Relaxed surfaces of RbCl5Zr4 (P2/c)

Miller indices refer to the conventional cell with roughly a = 36.5 Å, b = 6.7 Å, c = 6.1 Å, beta = 92.1°. A slab's termination, or an adsorbate's site, needn't be the most stable one. Unless it was free, the lattice is the bulk crystal's, which may come from another functional.

A (201) slab (60 Cl, 12 Rb and 48 Zr atoms), relaxed in r2SCAN+rVV10 with the first 48 atoms held:
120
Lattice="6.7471 0 0 0 38.8565 0 0 0 27.5124" pbc="T T F"
Zr 0.842 27.191 11.706
Zr 4.216 27.19 11.703
Cl 2.529 12.605 11.779
Cl 5.903 12.605 11.777
Rb 1.7 38.333 11.936
Cl 5.075 38.333 11.936
Cl 2.529 25.205 12.093
Cl 5.903 25.206 12.095
Zr 0.842 10.619 12.166
Zr 4.216 10.62 12.169
Zr 5.901 8.044 12.346
Zr 2.528 8.047 12.351
Cl 0.835 6.06 12.731
Cl 4.21 6.058 12.745
Cl 2.53 21.655 12.885
Cl 5.904 21.655 12.885
Cl 1.698 2.538 13.058
Rb 5.07 2.553 13.063
Zr 0.843 19.67 13.275
Zr 4.217 19.67 13.275
Zr 2.53 17.095 13.456
Zr 5.904 17.095 13.456
Rb 1.677 34.212 13.667
Cl 5.049 34.227 13.673
Cl 0.843 15.11 13.845
Cl 4.217 15.11 13.845
Cl 2.537 30.706 13.986
Cl 5.912 30.705 13.999
Zr 0.846 28.721 14.384
Zr 4.219 28.718 14.379
Cl 0.844 11.559 14.635
Cl 4.218 11.559 14.637
Zr 2.531 26.144 14.562
Zr 5.905 26.145 14.564
Cl 1.672 37.287 14.794
Rb 5.047 37.287 14.794
Zr 2.531 9.574 15.027
Zr 5.905 9.573 15.024
Cl 0.844 24.16 14.953
Cl 4.218 24.159 14.952
Zr 0.846 6.998 15.205
Zr 4.219 7.001 15.209
Cl 2.537 5.012 15.603
Cl 5.912 5.014 15.59
Cl 0.843 20.609 15.743
Cl 4.217 20.609 15.743
Rb 1.677 1.507 15.922
Cl 5.049 1.492 15.916
Cl 2.52 31.803 7.103
Rb 1.695 36.499 7.701
Cl 5.065 36.554 7.697
Cl 5.895 32.508 7.855
Cl 4.222 12.989 7.989
Cl 0.849 13.349 8.385
Zr 0.816 30.741 8.719
Zr 4.231 30.734 8.71
Cl 1.679 0.643 8.876
Rb 5.053 0.649 8.887
Zr 5.9 28.266 8.905
Cl 0.844 22.009 9.089
Cl 0.815 26.21 9.132
Cl 4.237 26.216 9.13
Zr 2.525 28.19 9.107
Zr 2.509 11.644 9.363
Zr 5.937 11.645 9.364
Zr 0.852 9.158 9.537
Cl 4.217 22.392 9.508
Zr 4.226 9.095 9.654
Cl 2.521 7.084 9.765
Cl 5.936 7.119 9.766
Cl 5.04 3.643 10.044
Rb 1.669 3.606 10.061
Zr 2.561 20.676 10.472
Zr 5.874 20.677 10.473
Zr 4.217 18.186 10.644
Cl 1.754 35.26 10.627
Rb 5.121 35.289 10.61
Zr 0.844 18.124 10.772
Cl 2.548 16.13 10.876
Cl 5.886 16.13 10.876
Cl 0.825 31.732 11.095
Cl 4.212 31.736 11.075
Zr 5.898 29.744 11.555
Zr 2.527 29.764 11.6
Zr 2.532 18.658 16.115
Zr 5.902 18.658 16.116
Zr 0.844 16.078 16.232
Zr 4.217 16.101 16.282
Cl 1.715 33.163 16.686
Rb 5.086 33.212 16.686
Cl 2.535 14.114 16.767
Cl 5.899 14.114 16.767
Cl 0.816 29.654 16.964
Cl 4.228 29.688 16.964
Zr 2.525 27.675 17.073
Zr 5.898 27.615 17.191
Zr 0.811 25.126 17.366
Zr 4.243 25.126 17.367
Cl 2.512 10.53 17.607
Cl 5.928 10.53 17.605
Zr 4.221 8.54 17.714
Zr 0.846 8.468 17.841
Rb 1.709 36.176 17.856
Cl 5.083 36.182 17.872
Zr 2.509 5.984 18.014
Zr 5.933 5.979 18.006
Cl 5.901 23.423 18.348
Zr 0.845 17.669 18.721
Cl 5.883 19.646 18.693
Cl 2.551 19.652 18.691
Cl 2.528 23.753 18.71
Cl 1.724 0.325 18.891
Rb 5.09 0.403 18.908
Cl 0.847 4.232 18.899
Zr 4.216 17.605 18.917
Zr 2.555 15.133 19.13
Zr 5.88 15.133 19.129
Cl 4.224 4.697 19.449
Cl 4.218 13.41 20.083
Cl 0.844 14.022 20.704

A (121) slab (120 Cl, 24 Rb and 96 Zr atoms), relaxed in r2SCAN+rVV10 with the first 78 atoms held:
240
Lattice="13.9201 0 0 6.355 36.6595 0 0 0 27.6506" pbc="T T F"
Cl 11.173 33.485 11.718
Rb 18.132 33.469 11.715
Rb 4.818 0.07 12.033
Cl 11.778 0.07 12.035
Zr 7.596 26.139 12.017
Zr 11.08 26.137 12.018
Zr 14.559 26.137 12.016
Zr 18.038 26.139 12.02
Zr 5.787 17.204 12.163
Zr 9.267 17.204 12.163
Zr 12.747 17.204 12.163
Zr 16.227 17.204 12.163
Cl 4.815 3.315 12.346
Rb 11.774 3.331 12.346
Zr 3.979 8.267 12.311
Zr 7.454 8.272 12.308
Zr 10.936 8.272 12.312
Zr 14.417 8.268 12.306
Zr 5.859 28.392 13.207
Zr 9.339 28.388 13.2
Zr 12.821 28.388 13.204
Zr 16.296 28.392 13.202
Rb 8.501 33.329 13.167
Cl 15.46 33.345 13.167
Zr 4.048 19.456 13.349
Zr 7.528 19.456 13.349
Zr 11.008 19.456 13.349
Zr 14.488 19.456 13.349
Zr 2.237 10.521 13.493
Zr 5.716 10.522 13.497
Zr 9.195 10.522 13.495
Zr 12.679 10.521 13.496
Cl 8.497 36.59 13.478
Rb 15.458 36.59 13.479
Rb 2.143 3.19 13.798
Cl 9.102 3.175 13.795
Cl 7.499 24.225 13.824
Cl 10.98 24.225 13.826
Cl 14.458 24.226 13.826
Cl 17.939 24.226 13.826
Cl 5.688 15.291 13.971
Cl 9.168 15.291 13.971
Cl 12.648 15.291 13.971
Cl 16.128 15.291 13.971
Cl 3.875 6.356 14.126
Cl 7.348 6.357 14.115
Cl 10.847 6.353 14.121
Cl 14.319 6.355 14.107
Cl 7.602 30.019 14.335
Cl 11.075 30.02 14.323
Cl 14.551 30.021 14.343
Cl 18.023 30.023 14.329
Cl 5.782 21.085 14.478
Cl 9.262 21.085 14.478
Cl 12.742 21.085 14.478
Cl 16.222 21.085 14.478
Cl 3.97 12.151 14.624
Cl 7.451 12.151 14.626
Cl 10.932 12.15 14.623
Cl 14.412 12.15 14.624
Cl 5.848 33.201 14.655
Rb 12.807 33.186 14.652
Zr 5.755 25.854 14.955
Zr 9.234 25.854 14.953
Zr 12.713 25.855 14.957
Zr 16.191 25.856 14.954
Cl 12.808 36.446 14.972
Rb 19.768 36.446 14.97
Zr 3.942 16.92 15.101
Zr 7.422 16.92 15.101
Zr 10.902 16.92 15.101
Zr 14.382 16.92 15.101
Zr 2.129 7.988 15.245
Zr 5.611 7.988 15.249
Zr 9.092 7.984 15.243
Zr 12.575 7.984 15.248
Rb 6.449 3.047 15.283
Cl 13.41 3.031 15.283
Cl 7.62 27.923 7.841
Cl 14.577 27.892 7.841
Cl 11.101 28.194 7.792
Cl 18.058 28.157 7.751
Cl 11.086 25.019 7.947
Cl 18.063 24.983 7.938
Cl 5.799 15.933 8.041
Cl 9.279 15.933 8.041
Cl 12.76 15.933 8.041
Cl 16.239 15.933 8.041
Cl 5.808 19.098 7.982
Cl 9.288 19.098 7.981
Cl 12.768 19.098 7.982
Cl 16.248 19.099 7.981
Cl 4 10.13 8.122
Cl 7.482 10.14 8.122
Cl 10.958 10.167 8.129
Cl 14.44 10.153 8.125
Cl 3.99 6.958 8.189
Cl 7.464 6.972 8.209
Cl 10.95 7.014 8.184
Cl 14.444 6.992 8.194
Cl 16.72 33.606 8.88
Rb 9.804 34.151 8.902
Rb 10.42 0.189 9.059
Cl 3.479 0.567 9.095
Zr 16.341 26.535 9.134
Zr 5.868 26.552 9.137
Zr 4.064 17.494 9.172
Zr 7.544 17.493 9.174
Zr 11.024 17.494 9.172
Zr 14.504 17.494 9.174
Zr 9.353 26.56 9.166
Zr 12.829 26.554 9.168
Zr 5.741 8.549 9.334
Zr 9.222 8.544 9.311
Zr 12.691 8.545 9.302
Zr 2.25 8.552 9.335
Cl 10.433 3.295 9.484
Rb 3.364 3.717 9.479
Zr 11.095 28.665 10.318
Zr 18.07 28.701 10.255
Cl 7.138 33.698 10.293
Zr 7.587 28.739 10.37
Zr 14.628 28.707 10.381
Rb 14.063 33.656 10.393
Zr 5.824 19.707 10.501
Zr 9.305 19.706 10.501
Zr 12.784 19.707 10.502
Zr 16.266 19.706 10.502
Cl 7.647 0.149 10.578
Rb 0.674 0.297 10.598
Zr 4.015 10.768 10.635
Zr 7.498 10.769 10.636
Zr 10.978 10.767 10.643
Zr 14.45 10.771 10.637
Cl 5.867 24.572 10.805
Cl 9.315 24.565 10.809
Cl 12.824 24.561 10.81
Cl 16.28 24.563 10.809
Rb 7.708 3.371 10.895
Cl 0.727 3.451 11.012
Cl 4.041 15.625 10.973
Cl 7.521 15.625 10.974
Cl 11.001 15.626 10.973
Cl 14.481 15.625 10.973
Cl 2.241 6.687 11.133
Cl 5.713 6.672 11.124
Cl 9.194 6.682 11.128
Cl 12.667 6.695 11.119
Cl 9.355 30.393 11.329
Cl 12.854 30.385 11.306
Cl 16.351 30.388 11.35
Cl 4.077 21.431 11.428
Cl 7.555 21.428 11.429
Cl 11.036 21.43 11.428
Cl 14.515 21.427 11.429
Cl 5.843 30.395 11.383
Cl 2.266 12.488 11.572
Cl 5.747 12.487 11.572
Cl 9.226 12.489 11.572
Cl 12.708 12.492 11.576
Zr 7.526 28.094 16.113
Zr 10.996 28.106 16.106
Zr 14.481 28.098 16.118
Zr 17.956 28.119 16.104
Cl 9.938 32.98 16.121
Zr 5.7 19.168 16.25
Rb 16.944 32.968 16.175
Zr 9.179 19.173 16.27
Zr 12.659 19.167 16.25
Zr 16.137 19.174 16.27
Zr 3.9 10.244 16.413
Zr 7.377 10.218 16.409
Zr 10.83 10.233 16.415
Zr 14.319 10.246 16.39
Rb 9.951 36.199 16.424
Cl 16.926 36.237 16.458
Cl 3.612 2.729 16.839
Rb 10.537 2.837 16.805
Cl 5.837 23.835 16.823
Cl 9.16 23.83 16.795
Cl 12.778 23.836 16.807
Cl 16.1 23.836 16.819
Cl 3.853 14.909 16.98
Cl 7.45 14.904 16.974
Cl 10.812 14.907 16.978
Cl 14.407 14.905 16.973
Cl 5.54 5.958 17.11
Cl 9.098 5.964 17.069
Cl 2.146 5.974 17.153
Cl 12.448 5.978 17.164
Cl 5.806 29.663 17.328
Cl 16.208 29.66 17.338
Cl 9.254 29.649 17.387
Cl 12.742 29.639 17.364
Cl 3.958 20.697 17.541
Cl 10.919 20.695 17.545
Cl 14.105 32.933 17.53
Rb 7.083 32.951 17.523
Cl 7.446 20.68 17.561
Cl 14.404 20.68 17.562
Cl 9.103 11.73 17.741
Cl 2.162 11.762 17.673
Cl 5.641 11.751 17.706
Cl 12.567 11.77 17.666
Zr 10.963 25.485 17.714
Zr 17.926 25.476 17.689
Zr 5.652 16.568 17.88
Zr 12.609 16.568 17.882
Zr 7.509 25.591 17.867
Zr 14.431 25.597 17.869
Cl 7.158 36.129 17.932
Rb 14.112 36.111 17.889
Zr 14.256 7.652 17.995
Zr 9.124 16.69 17.99
Zr 16.081 16.69 17.988
Rb 0.7 2.672 18.116
Zr 7.326 7.613 18.068
Zr 3.866 7.755 18.115
Zr 10.738 7.754 18.147
Cl 7.655 2.671 18.222
Zr 5.578 27.613 18.884
Zr 12.53 27.611 18.94
Zr 16.395 27.628 18.9
Rb 11.398 32.643 18.877
Zr 9.432 27.615 18.964
Zr 4.075 18.659 19.122
Zr 7.24 18.652 19.143
Zr 11.035 18.659 19.128
Zr 14.197 18.652 19.145
Cl 18.332 32.776 19.071
Zr 1.97 9.719 19.23
Zr 12.665 9.733 19.236
Zr 5.76 9.718 19.299
Zr 8.877 9.717 19.346
Cl 11.313 35.732 19.402
Rb 18.293 35.951 19.391
Rb 4.988 2.172 19.595
Cl 11.954 2.457 19.633
Cl 7.483 26.649 20.458
Cl 14.476 26.663 20.455

A (021) slab (120 Cl, 24 Rb and 96 Zr atoms), relaxed in r2SCAN+rVV10 with the first 96 atoms held:
240
Lattice="13.9201 0 0 1.0301 36.4944 0 0 0 27.6122" pbc="T T F"
Rb 0.507 0.035 11.646
Cl 7.467 0.035 11.645
Cl 0.507 3.294 11.7
Rb 7.468 3.31 11.701
Cl 2.252 6.489 11.769
Cl 5.724 6.489 11.754
Cl 9.2 6.492 11.774
Cl 12.673 6.492 11.762
Cl 2.336 12.307 11.803
Cl 5.817 12.307 11.804
Cl 9.295 12.308 11.803
Cl 12.776 12.308 11.805
Zr 2.307 17.1 11.895
Zr 5.787 17.1 11.895
Zr 9.267 17.1 11.895
Zr 12.747 17.1 11.895
Zr 2.375 28.336 12.029
Zr 5.859 28.336 12.035
Zr 9.339 28.332 12.028
Zr 12.821 28.332 12.032
Zr 0.496 8.205 12.756
Zr 3.979 8.204 12.761
Zr 7.454 8.209 12.758
Zr 10.936 8.209 12.762
Zr 0.568 19.44 12.896
Zr 4.048 19.44 12.896
Zr 7.528 19.44 12.896
Zr 11.008 19.44 12.896
Cl 4.019 24.233 12.987
Cl 7.499 24.232 12.985
Cl 10.98 24.232 12.987
Cl 14.458 24.233 12.986
Cl 7.602 30.049 13.028
Cl 11.075 30.049 13.016
Cl 4.103 30.052 13.021
Cl 14.551 30.052 13.036
Rb 4.818 0.011 13.144
Cl 11.778 0.011 13.146
Cl 5.848 33.246 13.091
Rb 12.807 33.23 13.089
Cl 4.815 3.271 13.194
Rb 11.774 3.287 13.193
Zr 2.237 10.546 13.758
Zr 5.716 10.548 13.761
Zr 9.195 10.548 13.76
Zr 12.679 10.546 13.761
Cl 2.208 15.339 13.851
Cl 5.688 15.339 13.851
Cl 9.168 15.339 13.851
Cl 12.648 15.339 13.851
Cl 2.302 21.155 13.89
Cl 5.782 21.155 13.89
Cl 9.262 21.155 13.89
Cl 12.742 21.155 13.89
Zr 2.271 25.948 13.98
Zr 5.755 25.947 13.981
Zr 9.234 25.947 13.979
Zr 12.713 25.948 13.983
Rb 3.176 33.208 14.548
Cl 10.135 33.223 14.546
Cl 9.102 3.248 14.65
Cl 3.172 36.483 14.595
Rb 10.133 36.483 14.597
Rb 2.143 3.264 14.652
Cl 0.399 6.443 14.705
Cl 3.875 6.446 14.724
Cl 7.348 6.446 14.713
Cl 10.847 6.443 14.719
Cl 0.492 12.261 14.754
Cl 3.97 12.262 14.754
Cl 7.451 12.262 14.756
Cl 10.932 12.261 14.754
Zr 3.942 17.054 14.845
Zr 7.422 17.054 14.845
Zr 10.902 17.054 14.845
Zr 14.382 17.054 14.845
Zr 4.014 28.285 14.979
Zr 7.496 28.285 14.983
Zr 10.971 28.29 14.98
Zr 14.454 28.29 14.985
Zr 2.129 8.163 15.709
Zr 5.611 8.163 15.712
Zr 9.092 8.158 15.706
Zr 12.575 8.158 15.711
Zr 2.203 19.394 15.846
Zr 5.683 19.394 15.846
Zr 9.163 19.394 15.846
Zr 12.643 19.394 15.846
Cl 2.174 24.186 15.936
Cl 5.655 24.186 15.937
Cl 9.133 24.187 15.937
Cl 12.614 24.187 15.938
Cl 2.277 30.002 15.979
Cl 5.75 30.003 15.967
Cl 9.226 30.005 15.986
Cl 12.698 30.006 15.972
Cl 2.331 18.656 7.575
Cl 5.811 18.654 7.575
Cl 9.291 18.655 7.574
Cl 12.771 18.655 7.576
Cl 2.322 15.502 7.882
Cl 5.802 15.501 7.883
Cl 9.282 15.501 7.882
Cl 12.762 15.502 7.883
Zr 6.096 26.271 8.07
Zr 9.181 26.279 8.092
Zr 2.264 26.268 8.233
Zr 12.959 26.283 8.225
Cl 7.523 9.69 8.45
Cl 0.561 9.683 8.457
Cl 4.04 9.68 8.451
Cl 10.996 9.707 8.458
Cl 13.098 0.288 8.659
Cl 7.234 33.259 8.665
Rb 7.16 36.469 8.677
Cl 6.126 3.084 8.832
Cl 0.543 6.549 8.79
Cl 4.004 6.55 8.816
Cl 7.509 6.564 8.831
Cl 11.001 6.588 8.768
Rb 14.177 33.682 8.759
Rb 12.963 3.453 8.868
Zr 0.587 17.146 8.893
Zr 4.066 17.146 8.892
Zr 7.547 17.145 8.893
Zr 11.026 17.146 8.892
Zr 4.23 28.308 9.141
Zr 11.052 28.339 9.138
Zr 7.634 28.491 9.159
Zr 14.59 28.448 9.287
Zr 2.292 8.219 9.827
Zr 5.775 8.2 9.788
Zr 9.246 8.203 9.796
Zr 12.721 8.222 9.817
Cl 5.858 24.39 9.833
Cl 2.387 24.349 9.945
Cl 9.303 24.389 9.859
Cl 12.77 24.361 9.934
Cl 2.511 30.182 9.907
Zr 2.351 19.455 10.048
Zr 5.831 19.456 10.045
Zr 9.309 19.455 10.046
Zr 12.789 19.456 10.047
Cl 9.405 30.194 10.042
Cl 12.781 30.177 9.969
Cl 5.85 30.185 10.06
Cl 3.365 0.043 10.214
Rb 10.312 0.188 10.229
Rb 4.564 33.371 10.241
Cl 11.503 33.494 10.19
Rb 3.425 3.28 10.285
Cl 10.348 3.337 10.414
Cl 0.563 15.425 10.836
Cl 4.042 15.425 10.836
Cl 7.523 15.425 10.837
Cl 11.002 15.425 10.836
Cl 0.599 21.256 10.811
Cl 4.083 21.258 10.812
Cl 7.56 21.256 10.813
Cl 11.039 21.258 10.812
Zr 0.594 10.57 10.87
Zr 4.084 10.56 10.87
Zr 7.556 10.559 10.872
Zr 11.033 10.568 10.874
Zr 7.575 26.021 11.039
Zr 11.039 25.992 11.048
Zr 4.129 25.988 11.052
Zr 14.547 25.98 11.072
Cl 1.683 33.277 11.545
Rb 8.664 33.264 11.553
Cl 6.29 0.006 16.122
Rb 7.338 33.213 16.139
Cl 14.244 33.164 16.066
Rb 14.26 36.396 16.112
Cl 13.243 3.173 16.189
Rb 6.267 3.251 16.196
Zr 0.403 10.513 16.67
Zr 3.909 10.501 16.695
Zr 7.374 10.472 16.704
Zr 10.82 10.505 16.69
Cl 0.483 15.202 16.874
Cl 3.847 15.205 16.878
Cl 7.44 15.2 16.871
Cl 10.801 15.205 16.88
Zr 3.914 25.932 16.851
Zr 7.39 25.941 16.854
Zr 10.864 25.94 16.856
Zr 14.353 25.929 16.857
Cl 3.938 21.024 16.996
Cl 7.435 21.015 17.014
Cl 10.897 21.024 16.995
Cl 14.395 21.016 17.011
Cl 4.466 33.162 17.381
Rb 10.363 3.128 17.511
Rb 11.358 33.201 17.507
Rb 4.5 36.323 17.537
Cl 3.428 3.021 17.574
Cl 11.445 36.448 17.565
Cl 5.54 6.305 17.699
Cl 9.099 6.313 17.676
Zr 5.643 16.926 17.661
Zr 12.601 16.925 17.657
Cl 2.162 6.322 17.771
Cl 12.439 6.309 17.833
Cl 2.178 12.124 17.815
Cl 12.563 12.142 17.796
Zr 2.156 17.059 17.752
Zr 9.11 17.059 17.753
Cl 5.645 12.103 17.883
Cl 9.09 12.097 17.91
Zr 2.23 28.271 17.925
Zr 5.703 28.291 17.946
Zr 9.174 28.292 17.949
Zr 12.659 28.276 17.909
Zr 0.354 8.05 18.46
Zr 7.316 8.002 18.587
Zr 3.892 8.157 18.607
Zr 10.719 8.185 18.604
Zr 4.064 19.11 18.737
Zr 11.022 19.109 18.733
Zr 7.224 19.108 18.756
Zr 14.186 19.106 18.751
Cl 7.442 29.927 18.916
Cl 10.943 29.94 18.937
Rb 1.825 33.071 18.879
Rb 0.735 2.847 18.972
Cl 3.949 29.897 18.982
Cl 14.405 29.935 18.965
Cl 8.677 33.478 18.994
Rb 7.648 0.099 19.079
Cl 7.693 3.308 19.091
Cl 1.705 36.236 19.092
Cl 3.953 26.774 19.281
Cl 7.426 26.796 19.29
Cl 10.909 26.807 19.288
Cl 14.388 26.8 19.282
Zr 1.986 10.21 19.527
Zr 12.678 10.229 19.512
Zr 5.767 10.215 19.65
Zr 8.855 10.222 19.675

A (22-1) slab (120 Cl, 24 Rb and 96 Zr atoms), relaxed in r2SCAN+rVV10 with the first 90 atoms held:
240
Lattice="13.9201 0 0 4.3004 36.8773 0 0 0 27.3828" pbc="T T F"
Zr 3.979 7.921 11.632
Zr 7.454 7.925 11.628
Zr 10.936 7.926 11.632
Zr 14.417 7.92 11.626
Rb 4.808 36.556 11.838
Cl 11.767 36.556 11.837
Zr 2.237 10.392 12.241
Zr 5.716 10.394 12.244
Zr 9.195 10.394 12.242
Zr 12.679 10.393 12.244
Cl 5.655 24.205 12.209
Cl 9.133 24.206 12.209
Cl 12.614 24.206 12.21
Cl 16.094 24.205 12.208
Zr 3.942 16.99 12.273
Zr 7.422 16.99 12.273
Zr 10.902 16.99 12.273
Zr 14.382 16.99 12.273
Cl 4.81 33.33 12.31
Rb 11.771 33.315 12.314
Cl 4.815 3.121 12.849
Rb 11.774 3.136 12.845
Cl 3.97 12.246 12.949
Cl 10.932 12.245 12.949
Cl 14.412 12.245 12.95
Zr 5.683 19.46 12.886
Zr 9.163 19.46 12.886
Zr 12.643 19.46 12.886
Zr 16.123 19.46 12.886
Zr 3.909 26.056 12.915
Zr 7.388 26.059 12.918
Zr 10.867 26.058 12.915
Zr 14.35 26.057 12.916
Cl 7.451 12.246 12.951
Rb 9.118 36.772 13.321
Cl 16.079 36.773 13.322
Zr 5.646 28.53 13.527
Zr 9.129 28.53 13.533
Zr 12.609 28.525 13.527
Zr 16.091 28.525 13.531
Cl 3.937 21.312 13.593
Cl 7.417 21.312 13.593
Cl 10.897 21.312 13.593
Cl 14.377 21.312 13.593
Cl 7.348 6.498 13.839
Cl 10.847 6.496 13.846
Cl 14.319 6.493 13.832
Cl 9.119 33.546 13.79
Rb 16.078 33.53 13.79
Cl 3.875 6.499 13.851
Cl 3.901 30.384 14.247
Cl 7.373 30.382 14.232
Cl 10.872 30.38 14.239
Cl 14.346 30.378 14.228
Rb 2.143 3.347 14.288
Cl 9.102 3.331 14.289
Zr 9.092 8.347 14.546
Zr 2.129 8.352 14.548
Cl 3.843 15.565 14.485
Cl 7.323 15.565 14.485
Cl 10.803 15.565 14.485
Cl 14.283 15.565 14.485
Zr 12.575 8.348 14.551
Zr 5.611 8.352 14.551
Cl 2.142 0.105 14.757
Rb 9.103 0.105 14.758
Cl 3.808 24.633 15.129
Cl 7.289 24.633 15.129
Cl 10.77 24.631 15.128
Cl 14.251 24.632 15.129
Zr 3.871 10.821 15.162
Zr 7.354 10.819 15.164
Zr 10.832 10.819 15.161
Zr 14.312 10.821 15.164
Zr 2.098 17.417 15.193
Zr 5.578 17.417 15.193
Zr 9.058 17.417 15.193
Zr 12.538 17.417 15.193
Rb 6.446 33.741 15.234
Cl 13.405 33.757 15.23
Cl 13.41 3.547 15.768
Rb 6.449 3.563 15.765
Zr 3.838 19.887 15.806
Zr 7.318 19.887 15.806
Zr 10.798 19.887 15.806
Zr 14.278 19.887 15.806
Zr 5.542 26.485 15.835
Zr 9.025 26.483 15.836
Zr 12.504 26.483 15.835
Zr 15.983 26.485 15.838
Cl 10.925 6.485 7.037
Cl 7.461 8.398 7.071
Cl 3.976 6.333 7.155
Cl 14.402 6.06 7.539
Cl 3.945 15.543 7.797
Cl 10.901 15.571 7.77
Cl 7.423 15.185 7.992
Cl 14.384 15.191 7.981
Cl 10.607 29.142 8.297
Cl 14.889 29.238 8.336
Rb 12.728 31.631 8.344
Cl 3.847 26.643 8.388
Cl 7.44 26.664 8.389
Rb 13.165 2.274 8.513
Cl 6.219 2.854 8.554
Cl 5.599 29.374 8.618
Zr 2.26 7.591 8.696
Zr 5.582 7.571 8.678
Zr 9.36 7.597 8.693
Zr 12.64 7.604 8.696
Cl 10.88 24.342 8.732
Cl 14.348 24.246 8.783
Cl 17.406 35.953 8.908
Rb 10.416 36.575 8.884
Zr 7.456 9.949 9.258
Zr 2.143 16.626 9.311
Zr 5.742 16.631 9.313
Zr 9.107 16.626 9.311
Zr 12.702 16.622 9.31
Cl 3.874 23.699 9.32
Cl 7.442 23.716 9.311
Zr 4.015 9.947 9.417
Zr 10.906 9.972 9.438
Zr 14.421 9.95 9.402
Cl 10.46 33.436 9.359
Rb 17.413 32.777 9.479
Cl 2.257 11.858 9.916
Cl 5.768 11.853 9.933
Cl 9.137 11.864 9.932
Cl 12.674 11.869 9.921
Zr 5.648 25.475 9.943
Cl 10.501 2.623 9.989
Rb 3.498 2.87 10.008
Zr 7.426 19.006 9.979
Zr 14.373 19.001 9.979
Zr 3.937 19.034 10.132
Zr 10.908 19.032 10.134
Zr 9.135 25.624 10.089
Zr 16.076 25.608 10.085
Zr 12.638 25.67 10.093
Zr 4.066 28.135 10.443
Zr 7.21 28.145 10.445
Rb 14.655 36.341 10.44
Cl 7.682 36.508 10.405
Zr 10.829 28.148 10.53
Zr 14.427 28.141 10.522
Cl 5.702 20.907 10.585
Cl 9.155 20.921 10.572
Cl 12.66 20.941 10.554
Cl 16.085 20.916 10.574
Cl 14.529 33.14 10.64
Cl 2.223 6.112 10.811
Cl 5.699 6.101 10.774
Cl 9.195 6.109 10.782
Cl 12.679 6.115 10.808
Rb 7.719 33.297 10.904
Cl 0.628 2.893 11.308
Cl 9.029 29.984 11.303
Cl 12.615 29.99 11.298
Cl 16.223 29.969 11.337
Rb 7.656 2.988 11.354
Cl 2.196 15.174 11.432
Cl 5.672 15.173 11.431
Cl 9.155 15.173 11.431
Cl 12.632 15.173 11.433
Cl 5.661 30.049 11.518
Cl 2.14 12.632 16.025
Cl 5.623 12.631 16.003
Cl 9.096 12.635 15.997
Cl 12.576 12.635 16.016
Cl 6.238 0.211 16.371
Rb 13.211 0.305 16.374
Zr 10.819 28.939 16.437
Zr 14.266 28.93 16.44
Zr 3.8 28.956 16.434
Zr 7.309 28.953 16.411
Cl 17.515 33.956 16.546
Rb 10.53 33.866 16.555
Cl 5.589 21.701 16.655
Cl 9.065 21.7 16.655
Cl 12.548 21.698 16.652
Cl 16.024 21.698 16.652
Cl 9.117 6.894 16.829
Cl 2.135 6.86 16.901
Cl 5.587 6.878 16.863
Cl 12.526 6.847 16.975
Cl 3.653 3.377 17.187
Rb 10.558 3.616 17.154
Cl 9.089 30.728 17.243
Zr 7.343 8.773 17.334
Zr 14.288 8.777 17.252
Cl 5.551 30.74 17.254
Zr 3.862 8.801 17.441
Zr 10.819 8.82 17.45
Cl 12.542 30.748 17.377
Cl 15.981 30.729 17.371
Cl 2.115 15.93 17.531
Cl 5.559 15.929 17.527
Cl 9.076 15.93 17.528
Cl 12.52 15.928 17.53
Rb 3.161 0.23 17.802
Cl 10.141 0.397 17.797
Zr 7.317 17.835 17.939
Zr 14.277 17.837 17.94
Rb 14.896 34.143 18.012
Zr 2.171 11.167 18.137
Zr 5.548 11.17 18.121
Zr 9.127 11.183 18.122
Zr 12.506 11.185 18.135
Zr 3.839 17.862 18.09
Zr 10.798 17.863 18.09
Cl 12.476 24.959 18.123
Cl 16.005 24.969 18.138
Cl 5.457 25.024 18.179
Cl 9.106 25.015 18.175
Cl 7.918 33.959 18.154
Rb 0.988 4.045 18.518
Cl 7.872 4.189 18.614
Zr 7.286 26.835 18.605
Zr 14.233 26.825 18.68
Zr 3.727 26.973 18.707
Zr 10.838 26.96 18.717
Zr 5.518 20.235 18.769
Zr 9.114 20.236 18.769
Zr 12.477 20.236 18.768
Zr 16.075 20.237 18.768
Rb 7.384 1.255 19.108
Cl 0.445 1.147 19.188
Zr 5.667 29.159 19.265
Zr 8.926 29.152 19.265
Cl 10.825 12.625 19.442
Zr 12.692 29.17 19.431
Zr 15.79 29.168 19.423
Cl 3.852 12.594 19.461
Cl 7.337 12.386 19.553
Cl 14.301 11.976 19.826
Cl 3.837 21.655 20.114
Cl 10.796 21.657 20.112
Cl 7.317 21.304 20.299
Cl 14.276 21.321 20.286
